Relaxed structures: CaPt2ZnSi

In CaPt2ZnSi, every Si atom was replaced by Ga, Ge or Sn. Each began in the structure of CaPt2ZnSi, and the atoms and the lattice relaxed within its symmetry.

CaPt2ZnSi (P4/nmm), relaxed in PBEsol (our DFT code):
{"group": "P4/nmm", "origin": 2, "cell": {"a": 4.08, "c": 10.533}, "sites": [["Ca", "2c", 0.25, 0.25, 0.7482], ["Pt", "2a", 0.25, 0.75, 0], ["Pt", "2c", 0.25, 0.25, 0.3488], ["Si", "2c", 0.25, 0.25, 0.1273], ["Zn", "2b", 0.25, 0.75, 0.5]]}

CaPt2ZnSi (P4/nmm), relaxed in AM05 (VASP):
{"group": "P4/nmm", "origin": 2, "cell": {"a": 4.079, "c": 10.535}, "sites": [["Ca", "2c", 0.25, 0.25, 0.7488], ["Pt", "2a", 0.25, 0.75, 0], ["Pt", "2c", 0.25, 0.25, 0.3482], ["Si", "2c", 0.25, 0.25, 0.1267], ["Zn", "2b", 0.25, 0.75, 0.5]]}

CaPt2ZnSi (P4/nmm), relaxed in r2SCAN-L (VASP):
{"group": "P4/nmm", "origin": 2, "cell": {"a": 4.144, "c": 10.562}, "sites": [["Ca", "2c", 0.25, 0.25, 0.7506], ["Pt", "2a", 0.25, 0.75, 0], ["Pt", "2c", 0.25, 0.25, 0.3479], ["Si", "2c", 0.25, 0.25, 0.1252], ["Zn", "2b", 0.25, 0.75, 0.5]]}

CaPt2ZnSi (P4/nmm), relaxed in r2SCAN+D3(BJ) (our DFT code):
{"group": "P4/nmm", "origin": 2, "cell": {"a": 4.088, "c": 10.485}, "sites": [["Ca", "2c", 0.25, 0.25, 0.7487], ["Pt", "2a", 0.25, 0.75, 0], ["Pt", "2c", 0.25, 0.25, 0.349], ["Si", "2c", 0.25, 0.25, 0.1267], ["Zn", "2b", 0.25, 0.75, 0.5]]}

CaPt2ZnSi (P4/nmm), relaxed in HSE06 (our DFT code):
{"group": "P4/nmm", "origin": 2, "cell": {"a": 4.121, "c": 10.585}, "sites": [["Ca", "2c", 0.25, 0.25, 0.7513], ["Pt", "2a", 0.25, 0.75, 0], ["Pt", "2c", 0.25, 0.25, 0.3455], ["Si", "2c", 0.25, 0.25, 0.1243], ["Zn", "2b", 0.25, 0.75, 0.5]]}

CaPt2ZnGa (P4/nmm), relaxed in PBEsol (our DFT code):
{"group": "P4/nmm", "origin": 2, "cell": {"a": 4.06, "c": 10.965}, "sites": [["Ca", "2c", 0.25, 0.25, 0.7458], ["Ga", "2c", 0.25, 0.25, 0.1345], ["Pt", "2a", 0.25, 0.75, 0], ["Pt", "2c", 0.25, 0.25, 0.3576], ["Zn", "2b", 0.25, 0.75, 0.5]]}

CaPt2ZnGa (P4/nmm), relaxed in AM05 (VASP):
{"group": "P4/nmm", "origin": 2, "cell": {"a": 4.059, "c": 10.978}, "sites": [["Ca", "2c", 0.25, 0.25, 0.7462], ["Ga", "2c", 0.25, 0.25, 0.1342], ["Pt", "2a", 0.25, 0.75, 0], ["Pt", "2c", 0.25, 0.25, 0.3571], ["Zn", "2b", 0.25, 0.75, 0.5]]}

CaPt2ZnGa (P4/nmm), relaxed in r2SCAN-L (VASP):
{"group": "P4/nmm", "origin": 2, "cell": {"a": 4.111, "c": 11.057}, "sites": [["Ca", "2c", 0.25, 0.25, 0.7471], ["Ga", "2c", 0.25, 0.25, 0.1338], ["Pt", "2a", 0.25, 0.75, 0], ["Pt", "2c", 0.25, 0.25, 0.3568], ["Zn", "2b", 0.25, 0.75, 0.5]]}

CaPt2ZnGa (P4/nmm), relaxed in r2SCAN+D3(BJ) (our DFT code):
{"group": "P4/nmm", "origin": 2, "cell": {"a": 4.07, "c": 10.909}, "sites": [["Ca", "2c", 0.25, 0.25, 0.7464], ["Ga", "2c", 0.25, 0.25, 0.1341], ["Pt", "2a", 0.25, 0.75, 0], ["Pt", "2c", 0.25, 0.25, 0.3579], ["Zn", "2b", 0.25, 0.75, 0.5]]}

CaPt2ZnGa (P4/nmm), relaxed in HSE06 (our DFT code):
{"group": "P4/nmm", "origin": 2, "cell": {"a": 4.102, "c": 11.055}, "sites": [["Ca", "2c", 0.25, 0.25, 0.747], ["Ga", "2c", 0.25, 0.25, 0.1325], ["Pt", "2a", 0.25, 0.75, 0], ["Pt", "2c", 0.25, 0.25, 0.3557], ["Zn", "2b", 0.25, 0.75, 0.5]]}

CaPt2ZnGe (P4/nmm), relaxed in PBEsol (our DFT code):
{"group": "P4/nmm", "origin": 2, "cell": {"a": 4.077, "c": 10.891}, "sites": [["Ca", "2c", 0.25, 0.25, 0.7446], ["Ge", "2c", 0.25, 0.25, 0.1342], ["Pt", "2a", 0.25, 0.75, 0], ["Pt", "2c", 0.25, 0.25, 0.3563], ["Zn", "2b", 0.25, 0.75, 0.5]]}

CaPt2ZnGe (P4/nmm), relaxed in AM05 (VASP):
{"group": "P4/nmm", "origin": 2, "cell": {"a": 4.079, "c": 10.881}, "sites": [["Ca", "2c", 0.25, 0.25, 0.7452], ["Ge", "2c", 0.25, 0.25, 0.1336], ["Pt", "2a", 0.25, 0.75, 0], ["Pt", "2c", 0.25, 0.25, 0.3557], ["Zn", "2b", 0.25, 0.75, 0.5]]}

CaPt2ZnGe (P4/nmm), relaxed in r2SCAN-L (VASP):
{"group": "P4/nmm", "origin": 2, "cell": {"a": 4.154, "c": 10.9}, "sites": [["Ca", "2c", 0.25, 0.25, 0.7477], ["Ge", "2c", 0.25, 0.25, 0.1324], ["Pt", "2a", 0.25, 0.75, 0], ["Pt", "2c", 0.25, 0.25, 0.3567], ["Zn", "2b", 0.25, 0.75, 0.5]]}

CaPt2ZnGe (P4/nmm), relaxed in r2SCAN+D3(BJ) (our DFT code):
{"group": "P4/nmm", "origin": 2, "cell": {"a": 4.09, "c": 10.827}, "sites": [["Ca", "2c", 0.25, 0.25, 0.7459], ["Ge", "2c", 0.25, 0.25, 0.1336], ["Pt", "2a", 0.25, 0.75, 0], ["Pt", "2c", 0.25, 0.25, 0.3567], ["Zn", "2b", 0.25, 0.75, 0.5]]}

CaPt2ZnGe (P4/nmm), relaxed in HSE06 (our DFT code):
{"group": "P4/nmm", "origin": 2, "cell": {"a": 4.125, "c": 10.927}, "sites": [["Ca", "2c", 0.25, 0.25, 0.7479], ["Ge", "2c", 0.25, 0.25, 0.1315], ["Pt", "2a", 0.25, 0.75, 0], ["Pt", "2c", 0.25, 0.25, 0.3538], ["Zn", "2b", 0.25, 0.75, 0.5]]}

CaPt2ZnSn (P4/nmm), relaxed in PBEsol (our DFT code):
{"group": "P4/nmm", "origin": 2, "cell": {"a": 4.111, "c": 11.682}, "sites": [["Ca", "2c", 0.25, 0.25, 0.7179], ["Pt", "2a", 0.25, 0.75, 0], ["Pt", "2c", 0.25, 0.25, 0.3672], ["Sn", "2c", 0.25, 0.25, 0.1438], ["Zn", "2b", 0.25, 0.75, 0.5]]}

CaPt2ZnSn (P4/nmm), relaxed in AM05 (VASP):
{"group": "P4/nmm", "origin": 2, "cell": {"a": 4.111, "c": 11.679}, "sites": [["Ca", "2c", 0.25, 0.25, 0.7185], ["Pt", "2a", 0.25, 0.75, 0], ["Pt", "2c", 0.25, 0.25, 0.3668], ["Sn", "2c", 0.25, 0.25, 0.1434], ["Zn", "2b", 0.25, 0.75, 0.5]]}

CaPt2ZnSn (P4/nmm), relaxed in r2SCAN-L (VASP):
{"group": "P4/nmm", "origin": 2, "cell": {"a": 4.242, "c": 11.467}, "sites": [["Ca", "2c", 0.25, 0.25, 0.724], ["Pt", "2a", 0.25, 0.75, 0], ["Pt", "2c", 0.25, 0.25, 0.37], ["Sn", "2c", 0.25, 0.25, 0.1412], ["Zn", "2b", 0.25, 0.75, 0.5]]}

CaPt2ZnSn (P4/nmm), relaxed in r2SCAN+D3(BJ) (our DFT code):
{"group": "P4/nmm", "origin": 2, "cell": {"a": 4.146, "c": 11.519}, "sites": [["Ca", "2c", 0.25, 0.25, 0.7217], ["Pt", "2a", 0.25, 0.75, 0], ["Pt", "2c", 0.25, 0.25, 0.3688], ["Sn", "2c", 0.25, 0.25, 0.1431], ["Zn", "2b", 0.25, 0.75, 0.5]]}

CaPt2ZnSn (P4/nmm), relaxed in HSE06 (our DFT code):
{"group": "P4/nmm", "origin": 2, "cell": {"a": 4.168, "c": 11.668}, "sites": [["Ca", "2c", 0.25, 0.25, 0.7234], ["Pt", "2a", 0.25, 0.75, 0], ["Pt", "2c", 0.25, 0.25, 0.3653], ["Sn", "2c", 0.25, 0.25, 0.1413], ["Zn", "2b", 0.25, 0.75, 0.5]]}

CaPt2ZnGe (P4/nmm), held on the lattice of CaPt2ZnSi, relaxed in r2SCAN (our DFT code):
{"group": "P4/nmm", "origin": 2, "cell": {"a": 4.124, "c": 10.491}, "sites": [["Ca", "2c", 0.25, 0.25, 0.7468], ["Ge", "2c", 0.25, 0.25, 0.1328], ["Pt", "2a", 0.25, 0.75, 0], ["Pt", "2c", 0.25, 0.25, 0.3598], ["Zn", "2b", 0.25, 0.75, 0.5]]}

CaPt2ZnGe (P4/nmm), held on the lattice of CaPt2ZnSi, relaxed in PBEsol (our DFT code):
{"group": "P4/nmm", "origin": 2, "cell": {"a": 4.08, "c": 10.533}, "sites": [["Ca", "2c", 0.25, 0.25, 0.7451], ["Ge", "2c", 0.25, 0.25, 0.1342], ["Pt", "2a", 0.25, 0.75, 0], ["Pt", "2c", 0.25, 0.25, 0.3591], ["Zn", "2b", 0.25, 0.75, 0.5]]}

CaPt2ZnGe (P4/nmm), held on the lattice of CaPt2ZnSi, relaxed in AM05 (VASP):
{"group": "P4/nmm", "origin": 2, "cell": {"a": 4.079, "c": 10.534}, "sites": [["Ca", "2c", 0.25, 0.25, 0.7455], ["Ge", "2c", 0.25, 0.25, 0.1337], ["Pt", "2a", 0.25, 0.75, 0], ["Pt", "2c", 0.25, 0.25, 0.3585], ["Zn", "2b", 0.25, 0.75, 0.5]]}

CaPt2ZnGe (P4/nmm), held on the lattice of CaPt2ZnSi, relaxed in r2SCAN-L (VASP):
{"group": "P4/nmm", "origin": 2, "cell": {"a": 4.143, "c": 10.565}, "sites": [["Ca", "2c", 0.25, 0.25, 0.7477], ["Ge", "2c", 0.25, 0.25, 0.1327], ["Pt", "2a", 0.25, 0.75, 0], ["Pt", "2c", 0.25, 0.25, 0.3594], ["Zn", "2b", 0.25, 0.75, 0.5]]}

CaPt2ZnGe (P4/nmm), held on the lattice of CaPt2ZnSi, relaxed in r2SCAN+D3(BJ) (our DFT code):
{"group": "P4/nmm", "origin": 2, "cell": {"a": 4.088, "c": 10.485}, "sites": [["Ca", "2c", 0.25, 0.25, 0.7461], ["Ge", "2c", 0.25, 0.25, 0.1339], ["Pt", "2a", 0.25, 0.75, 0], ["Pt", "2c", 0.25, 0.25, 0.3596], ["Zn", "2b", 0.25, 0.75, 0.5]]}

CaPt2ZnGe (P4/nmm), held on the lattice of CaPt2ZnSi, relaxed in HSE06 (our DFT code):
{"group": "P4/nmm", "origin": 2, "cell": {"a": 4.121, "c": 10.584}, "sites": [["Ca", "2c", 0.25, 0.25, 0.7483], ["Ge", "2c", 0.25, 0.25, 0.1318], ["Pt", "2a", 0.25, 0.75, 0], ["Pt", "2c", 0.25, 0.25, 0.3569], ["Zn", "2b", 0.25, 0.75, 0.5]]}
